Relaxed structures: amorphous Si60P30Al10 oxide

A learned potential made each cell by melting and quenching, and DFT then relaxed it at 0 K.

A cell of the glass, with its volume free (Al3O65P9Si19), relaxed in r2SCAN+rVV10:
96
Lattice="11.1687 0 0 0 11.1687 0 0 0 11.1687" pbc="T T T"
O 2.843 1.974 0.365
O 0.355 2.77 0.509
O 4.59 8.743 0.513
O 10.102 10.208 0.527
O 3.672 6.366 0.559
O 7.215 4.418 0.676
O 6.469 10.418 0.786
O 10.767 5.211 0.959
O 8.705 6.546 1.044
O 10.986 7.713 0.978
P 10.227 6.603 1.533
Si 0.284 3.919 1.641
O 6.084 6.594 1.553
O 4.372 0.396 1.746
Si 7.45 5.719 1.689
Si 3.205 1.473 1.859
Si 4.535 6.55 1.976
P 9.799 10.197 2.037
O 1.742 4.291 2.22
Si 5.799 11.012 2.178
O 9.33 0.532 2.315
O 1.874 0.831 2.535
O 8.806 9.236 2.497
O 6.763 1.035 2.679
O 3.725 2.678 2.784
O 10.482 3.378 2.814
O 4.194 5.194 2.769
O 11.146 10.176 2.806
O 4.062 7.746 2.927
O 2.423 9.498 3.021
Si 3.061 4.113 3.147
O 10.211 6.441 3.057
O 7.73 5.306 3.185
O 5.67 9.937 3.339
Si 8.198 1.006 3.378
Si 1.394 10.709 3.361
O 8.484 2.496 3.912
P 2.975 8.32 3.895
Al 9.027 5.863 4.221
P 9.945 3.056 4.25
O 2.006 7.369 4.41
O 8.146 11.085 4.633
O 2.679 4.183 4.692
O 10.708 1.999 4.917
O 9.712 4.388 4.949
Si 5.32 9.708 4.906
O 3.798 9.077 4.992
O 1.429 10.998 4.955
O 6.235 8.46 5.346
O 8.527 7.036 5.373
O 10.279 10.175 5.571
O 5.39 11.097 5.709
P 8.86 10.627 5.908
Si 2.879 3.685 6.21
Si 7.513 7.931 6.179
O 4.077 2.631 6.31
Si 0.542 10.682 6.267
O 8.181 9.443 6.561
O 1.52 2.979 6.742
Al 4.824 1.166 6.797
O 8.811 0.626 6.879
O 1.229 9.434 7.041
O 3.025 5.068 7.134
O 0.117 0.572 7.372
O 7.076 7.307 7.585
O 3.826 0.179 7.906
O 6.07 1.742 7.925
O 4.892 9.028 8.038
Si 9.829 1.148 8.127
O 10.349 2.697 8.133
Si 0.695 3.213 8.103
Si 2.037 5.68 8.264
O 1.77 7.259 8.294
O 0.677 4.835 8.351
Si 1.449 8.819 8.511
P 4.102 10.126 8.73
Al 5.983 7.817 8.767
O 8.327 1.785 8.954
P 6.95 2.302 8.99
O 6.907 3.904 9.094
O 2.776 9.524 9.211
O 1.543 2.533 9.32
O 9.892 0.09 9.367
O 4.992 6.562 9.529
O 0.295 9.179 9.573
O 2.801 5.362 9.713
O 4.917 10.579 9.997
O 6.623 8.75 10.118
Si 10.924 10.515 10.333
P 4.092 5.737 10.407
O 6.328 2.165 10.473
O 0.97 0.348 10.712
Si 6.342 3.822 10.672
O 4.819 4.404 10.742
Si 1.404 1.907 10.792
P 5.643 9.503 11.015

A cell of the glass, with its volume free (Al4O69P10Si19), relaxed in r2SCAN+rVV10:
102
Lattice="11.4368 0 0 0 11.4368 0 0 0 11.4368" pbc="T T T"
O 0.981 3.252 0.131
O 5.582 5.932 0.139
Al 1.99 1.843 0.223
O 10.518 10.06 0.17
O 6.33 11.279 0.152
O 5.739 8.534 0.251
O 1.089 0.407 0.534
O 1.237 5.852 0.499
O 6.531 3.78 0.805
Si 0.459 4.498 0.968
Al 9.37 6.183 0.952
Al 6.588 9.823 1.015
O 10.356 4.769 1.131
P 6.39 5.237 1.239
O 3.223 2.073 1.409
O 10.047 7.687 1.403
Si 9.787 9.265 1.403
O 8.221 9.577 1.381
O 7.663 5.915 1.609
O 9.074 1.78 2.504
O 5.425 5.156 2.505
O 1.067 4.316 2.556
O 5.64 9.806 2.562
O 10.473 9.882 2.771
Si 3.416 1.697 2.916
O 3.108 0.11 3.247
O 4.974 7.428 3.168
O 4.793 2.121 3.591
P 5.128 8.922 3.637
O 2.116 2.391 3.777
P 5.418 6.028 3.842
P 8.778 1.388 3.87
P 1.21 3.596 3.857
O 9.603 4.963 3.933
O 3.695 9.309 4.077
O 7.368 0.898 4.213
Si 9.964 10.179 4.244
O 8.455 9.606 4.432
O 9.788 0.364 4.51
O 11.308 3.111 4.461
O 4.11 5.586 4.558
O 6.632 6.012 4.612
P 3.356 10.825 4.619
Al 5.761 1.253 4.745
P 9.894 3.877 4.836
O 8.95 2.633 4.918
O 1.793 4.576 4.893
O 6.014 8.877 4.851
O 4.732 11.3 5.112
O 10.925 9.535 5.374
O 2.238 10.813 5.541
Si 7.428 9.22 5.581
Si 3.229 4.79 5.666
O 3.834 3.313 5.961
O 5.914 2.06 6.308
O 10.07 4.27 6.317
O 7.866 7.899 6.35
O 7.194 10.394 6.69
O 2.839 5.499 7.043
O 4.504 7.95 6.989
Si 11.095 9.501 6.978
P 4.853 2.798 7.088
O 10.813 11.035 7.468
O 10.07 8.428 7.635
O 1.076 8.989 7.564
O 10.969 2.285 7.742
O 3.992 1.568 7.787
Si 10.646 3.864 7.801
Si 8.574 7.846 7.802
O 5.18 3.856 8.024
O 0.465 4.874 8.013
O 1.625 0.84 8.096
O 8.41 6.319 8.227
Si 11.387 0.832 8.314
O 2.278 3.21 8.268
Si 2.046 4.824 8.293
Si 6.941 10.178 8.293
P 4.548 8.456 8.352
P 2.699 1.791 8.635
O 5.381 9.769 8.554
O 7.819 8.91 8.79
O 9.618 4.159 8.968
O 3.222 8.927 9.004
O 7.225 0.095 9.091
Si 1.601 8.899 9.086
O 5.11 7.4 9.385
Si 8.596 5.317 9.48
O 2.565 5.387 9.685
O 7.27 4.442 9.849
O 10.998 0.672 9.862
O 1.183 7.539 9.861
O 1.138 10.13 9.973
O 2.877 1.629 10.102
O 5.756 2.115 10.233
Si 6.829 0.846 10.484
Si 6.918 3.16 10.729
O 9.037 6.209 10.695
Si 2.068 6.519 10.755
O 8.016 1.95 10.886
Si 4.953 7.367 11.023
Si 0.182 11.024 10.957
O 3.378 7.249 11.373

A cell of the glass, with its volume free (Al3O65P9Si19), relaxed in r2SCAN+rVV10:
96
Lattice="11.2785 0 0 0 11.2785 0 0 0 11.2785" pbc="T T T"
O 3.064 0.669 0.053
O 10.672 5.39 0.16
O 1.677 4.166 0.281
O 8.043 9.578 0.291
O 4.92 6.486 0.352
O 3.282 9.379 0.372
Si 4.141 10.812 0.38
O 10.92 2.925 0.835
P 0.26 4.423 0.815
P 9.539 2.163 0.924
O 2.488 7.244 0.901
O 9.714 0.726 1.074
O 7.435 7.057 1.07
O 5.624 8.909 1.204
Si 7.216 8.671 1.282
Si 6.194 6.076 1.37
O 6.487 4.559 1.479
Al 4.203 7.896 1.581
O 8.701 2.926 1.946
O 4.619 11.181 1.905
O 6.039 1.933 2.115
O 0.472 4.719 2.343
Al 7.111 3.322 2.511
O 5.345 6.731 2.681
O 7.801 9.084 2.739
P 5.404 0.808 2.845
O 3.513 8.572 2.993
O 0.758 9.772 3.206
O 6.451 11.271 3.601
Si 0.973 5.296 3.749
O 1.854 6.646 3.705
O 4.39 1.379 3.884
Si 7.065 9.78 3.962
O 6.822 3.66 4.169
Si 2.885 7.759 4.199
O 2.387 0.054 4.311
Si 5.552 7.296 4.25
O 1.958 4.152 4.357
O 5.816 8.883 4.398
P 1.393 10.086 4.467
O 10.935 5.72 4.595
O 6.907 6.562 4.697
O 4.135 7.021 4.99
P 3.516 0.785 5.122
O 8.125 9.96 5.147
O 2.21 8.915 5.153
O 9.241 0.975 5.31
O 4.485 4.077 5.347
Si 2.93 3.724 5.562
Si 6.08 3.771 5.572
O 2.871 2.064 5.681
O 0.51 10.526 5.669
O 10.742 8.105 5.945
Si 10.571 6.483 5.969
P 8.693 11.128 6.037
O 4.296 11.222 6.009
Si 7.434 6.284 6.221
O 9.029 6.178 6.327
O 6.192 2.383 6.388
O 6.709 4.891 6.586
Si 11.008 9.506 6.684
O 0.003 3.533 6.848
O 2.381 4.44 6.911
O 7.491 0.153 6.979
O 9.616 10.293 6.995
O 0.395 6.023 7.079
O 6.891 7.556 7.057
P 0.857 4.543 7.459
Si 6.748 1.482 7.567
O 0.538 9.383 8.066
O 5.295 9.445 8.187
O 5.541 0.905 8.426
Si 6.376 8.252 8.414
O 7.786 2.28 8.556
O 10.175 1.402 8.896
Si 4.836 10.828 8.895
O 3.237 11.068 8.87
O 1.067 4.663 8.953
O 7.663 8.925 9.122
O 5.673 7.013 9.224
O 2.425 2.326 9.447
P 8.86 1.579 9.477
Si 0.312 9.871 9.592
O 3.792 4.988 9.749
O 8.114 0.221 9.817
Si 2.366 0.803 9.844
O 0.957 0.003 9.947
Al 2.335 3.988 9.938
O 3.254 7.621 9.862
O 10.058 9.695 9.947
Si 4.42 6.402 10.03
Si 8.486 9.932 10.09
O 1.099 8.709 10.527
O 5.244 10.707 10.5
O 8.782 2.478 10.784
P 2.42 8.2 11.032

A cell of the glass, with its volume free (Al2O66P10Si19), relaxed in r2SCAN+rVV10:
97
Lattice="11.1234 0 0 0 11.1234 0 0 0 11.1234" pbc="T T T"
P 4.981 3.001 0.035
O 6.531 3.463 0.011
O 7.562 5.941 0.103
O 8.026 10.702 0.272
Si 7.762 4.331 0.46
O 0.134 4.241 0.681
O 5.32 6.79 0.78
O 2.535 8.081 1.32
O 4.574 3.401 1.462
O 2.036 5.538 1.704
Si 7.847 10.652 1.881
O 8.174 4.237 2.022
Si 1.077 4.258 2.1
O 1.94 2.929 2.191
O 6.257 10.826 2.21
Si 2.552 6.88 2.375
P 5.491 6.911 2.388
O 8.576 9.296 2.391
O 8.614 0.755 2.612
Al 3.594 2.63 2.681
O 6.137 5.563 2.78
O 6.191 8.107 2.816
O 4.064 6.728 2.916
O 4.252 1.02 2.975
O 8.503 6.654 2.959
Si 7.703 5.284 3.178
O 0.144 4.702 3.301
O 10.553 7.968 3.43
Si 8.894 8.126 3.426
O 1.575 10.142 3.376
P 5.479 0.277 3.491
O 1.764 7.252 3.741
O 6.491 1.417 3.983
Si 8.11 1.197 4.092
O 3.793 3.511 4.217
P 0.443 7.486 4.483
O 5.322 10.388 4.532
O 8.762 2.53 4.595
O 7.729 4.834 4.694
O 0.253 2.593 4.839
P 1.517 10.057 4.819
O 8.477 8.491 4.956
O 8.492 0.005 5.136
Al 0.205 4.399 5.066
O 0.069 6.355 5.35
O 0.689 8.761 5.377
O 0.766 0.055 5.578
P 3.134 3.442 5.585
Si 8.516 3.748 5.629
O 2.861 9.842 5.557
O 1.949 4.404 5.701
Si 0.986 1.664 5.841
O 2.616 1.948 5.766
Si 8.313 9.761 5.926
O 9.891 4.32 6.148
O 7.406 3.253 6.717
O 4.16 3.651 6.678
O 7.03 9.703 6.87
O 9.589 9.701 7.042
Si 3.237 9.484 7.099
O 6.259 1.098 7.274
O 3.345 7.891 7.289
O 0.57 1.873 7.402
O 4.538 10.274 7.524
Si 6.059 10.672 7.729
P 6.893 2.406 7.923
O 2.02 10.068 8.002
O 3.954 5.498 8.257
O 5.69 3.208 8.449
O 1.5 6.326 8.403
O 10.46 7.806 8.36
P 9.912 9.241 8.449
Si 4.137 3.883 8.455
Si 3.093 6.792 8.459
O 2.627 3.144 8.581
Si 1.272 2.357 8.76
O 7.939 2.05 8.88
O 10.885 10.19 9.132
Si 0.261 6.79 9.278
O 8.681 9.167 9.322
O 6.395 10.38 9.293
O 5.978 6.789 9.406
Si 1.373 10.605 9.364
O 0.085 3.223 9.544
O 1.45 1.035 9.674
O 10.454 5.551 9.774
O 3.206 7.587 9.892
O 4.274 4.004 10.203
Si 7.453 9.726 10.272
P 10.531 4.181 10.494
O 0.686 7.582 10.609
O 1.963 9.837 10.631
O 9.077 3.808 10.731
O 4.86 1.587 10.794
P 6.433 6.945 10.771
Si 2.15 8.264 10.912
O 7.011 8.369 11.073

A cell of the glass, with its volume free (Al4O69P10Si19), relaxed in r2SCAN+rVV10:
102
Lattice="11.3798 0 0 0 11.3798 0 0 0 11.3798" pbc="T T T"
O 0.566 8.74 0
O 5.584 4.781 0.106
Si 1.401 7.37 0.129
O 1.28 2.221 0.344
Si 8.328 6.645 0.28
O 4.363 9.354 0.297
P 6.267 3.544 0.447
O 10.019 10.492 0.363
O 10.157 2.679 0.575
O 5.299 2.424 0.931
O 0.473 6.252 0.943
O 1.098 11.147 0.916
Al 9.019 3.945 1.028
O 2.732 7.431 1.006
Si 0.051 9.906 1.011
Si 5.011 0.846 1.122
O 9.595 7.212 1.246
O 3.416 0.867 1.439
Si 1.846 1.08 1.415
O 7.093 6.7 1.382
O 7.398 3.567 1.51
O 6.963 9.182 1.465
Si 3.72 8.564 1.563
P 10.648 6.258 1.89
O 10.096 4.872 2.07
O 5.962 0.124 2.169
O 5.004 7.751 2.198
P 6.524 7.907 2.151
Al 7.561 10.749 2.228
O 8.634 0.768 2.251
O 0.1 9.363 2.499
O 2.979 9.473 2.61
O 1.31 1.661 2.843
O 11.034 6.777 3.269
O 8.571 9.815 3.322
O 6.975 7.795 3.616
Al 1.51 9.457 3.562
Si 9.073 1.292 3.689
O 8.856 2.903 3.746
O 2.187 4.458 3.737
O 10.658 1.032 4.076
P 0.813 1.033 4.186
O 1.361 11.031 4.282
Si 8.118 8.747 4.395
O 4.548 4.726 4.676
O 9.633 5.135 4.791
Si 10.323 6.566 4.774
O 8.199 0.654 4.887
Si 8.561 3.969 4.917
O 7.091 4.616 4.92
P 2.977 4.735 4.933
O 9.21 7.702 4.909
O 1.62 8.441 4.904
O 1.271 1.829 5.362
O 2.743 6.158 5.545
O 7.367 9.558 5.575
Si 5.725 4.453 5.773
O 0.114 6.543 5.839
Si 1.582 7.254 5.919
Si 7.467 11.122 5.984
O 2.854 3.805 6.147
O 6.023 0.348 6.269
O 8.815 3.147 6.32
O 5.758 2.983 6.416
Al 2.37 2.232 6.707
O 4.8 7.949 6.776
O 10.173 9.384 6.83
O 5.584 5.526 6.987
Si 5.384 1.569 7.131
O 3.808 1.416 7.205
O 8.389 11.142 7.369
O 1.79 7.56 7.498
P 8.995 3.807 7.734
P 5.057 6.826 7.66
O 10.523 4.081 7.784
P 9.232 9.881 7.814
O 1.264 2.436 8.024
O 8.166 4.979 7.97
O 1.509 5.052 8.339
O 8.117 8.868 8.253
O 6.258 1.508 8.534
Si 0.578 3.772 8.483
O 3.859 6.306 8.545
Si 2.234 6.472 8.588
O 8.761 2.579 8.692
O 6.146 7.126 8.768
O 9.924 10.34 9.141
O 3.83 10.174 9.338
Si 7.081 8.294 9.356
Si 7.5 1.86 9.477
O 6.204 9.513 9.994
O 0.128 3.581 10.082
O 1.755 6.865 10.06
O 10.928 1.112 10.242
O 8.262 0.633 10.278
P 4.812 10.142 10.403
Si 9.73 11.342 10.394
O 8.031 7.703 10.513
O 7.014 2.899 10.59
O 5.232 0.153 11.009
P 11.302 2.398 11.018
O 8.742 5.192 11.207

A cell of the glass, with its volume free (Al3O67P9Si20), relaxed in r2SCAN+rVV10:
99
Lattice="11.1792 0 0 0 11.1792 0 0 0 11.1792" pbc="T T T"
O 6.452 8.483 0.008
Si 5.666 0.547 0.095
O 4.008 0.679 0.111
O 3.235 8.844 0.115
O 6.218 2.038 0.411
O 3.822 4.386 0.419
O 0.288 7.166 0.402
Si 9.916 1.076 0.642
O 9.201 8.31 0.564
O 7.775 3.861 0.869
O 5.866 6.116 0.866
O 2.254 2.283 1.017
O 3.432 6.666 1.243
P 10.492 8.078 1.195
P 3.091 1.082 1.281
O 6.121 10.701 1.26
Si 6.151 9.08 1.448
O 8.683 0.512 1.497
P 6.671 3.036 1.541
Si 4.555 5.327 1.497
O 0.043 9.438 1.483
P 3.316 8.146 1.555
O 2.231 11.039 1.606
O 11.143 0.976 1.717
O 5.582 3.925 2.015
O 4.726 8.648 2.089
Si 0.69 10.768 2.138
O 4.083 1.291 2.449
O 2.267 8.568 2.478
O 10.45 7.271 2.557
O 7.227 8.521 2.577
O 7.121 2.229 2.74
Al 8.076 0.804 3.1
O 4.233 5.456 3.175
O 0.598 10.699 3.739
P 7.741 9.083 3.917
O 9.297 9.058 3.946
O 7.3 10.528 3.93
Si 3.921 1.672 4.044
O 3.638 3.231 4.119
Si 10.288 7.711 4.093
P 3.418 4.806 4.31
O 1.997 5.104 4.388
O 9.045 1.248 4.476
O 2.693 0.79 4.558
O 0.536 8.102 4.687
O 5.243 1.151 4.781
O 9.453 6.697 5.02
Si 1.411 11.176 5.032
O 7.283 8.142 5.062
O 4.268 5.093 5.611
O 2.859 7.705 5.747
O 0.486 1.066 5.867
P 1.555 8.316 5.853
Si 8.612 1.077 5.99
O 1.623 9.899 5.992
Si 8.277 7.107 6.087
Si 5.645 1.455 6.331
O 7.224 1.75 6.398
O 8.579 10.699 6.447
O 4.929 2.804 6.714
O 7.672 5.879 6.854
O 9.687 1.877 7.011
Si 4.442 4.295 7.029
O 0.659 7.911 7.069
O 8.862 8.218 7.116
P 11.144 1.489 7.234
O 5.233 0.228 7.275
O 2.726 1.403 7.45
O 2.874 4.001 7.571
Si 8.254 9.619 7.619
O 0.679 2.75 7.785
O 6.704 9.446 8.005
P 2.324 2.646 8.111
O 5.437 4.916 8.074
O 0.062 0.317 8.201
Al 7.135 5.213 8.435
Si 5.512 10.422 8.511
Si 0.814 7.796 8.685
O 9.028 10.158 8.912
O 4.216 9.587 8.963
O 0.008 6.483 9.148
O 2.363 7.703 9.052
O 8.031 3.903 9.303
O 0.259 9.169 9.345
Si 10.531 10.475 9.325
O 2.426 2.694 9.61
O 7.222 6.421 9.679
O 6.045 0.123 9.786
Si 3.65 8.305 9.787
O 4.718 7.128 9.869
Si 11.15 5.818 10.643
O 10.5 0.09 10.678
Si 8.787 3.848 10.714
Si 6.126 6.953 10.674
O 1.084 4.74 10.897
O 9.716 5.155 10.944
O 9.652 2.479 11.041
Al 2.39 3.679 11.07
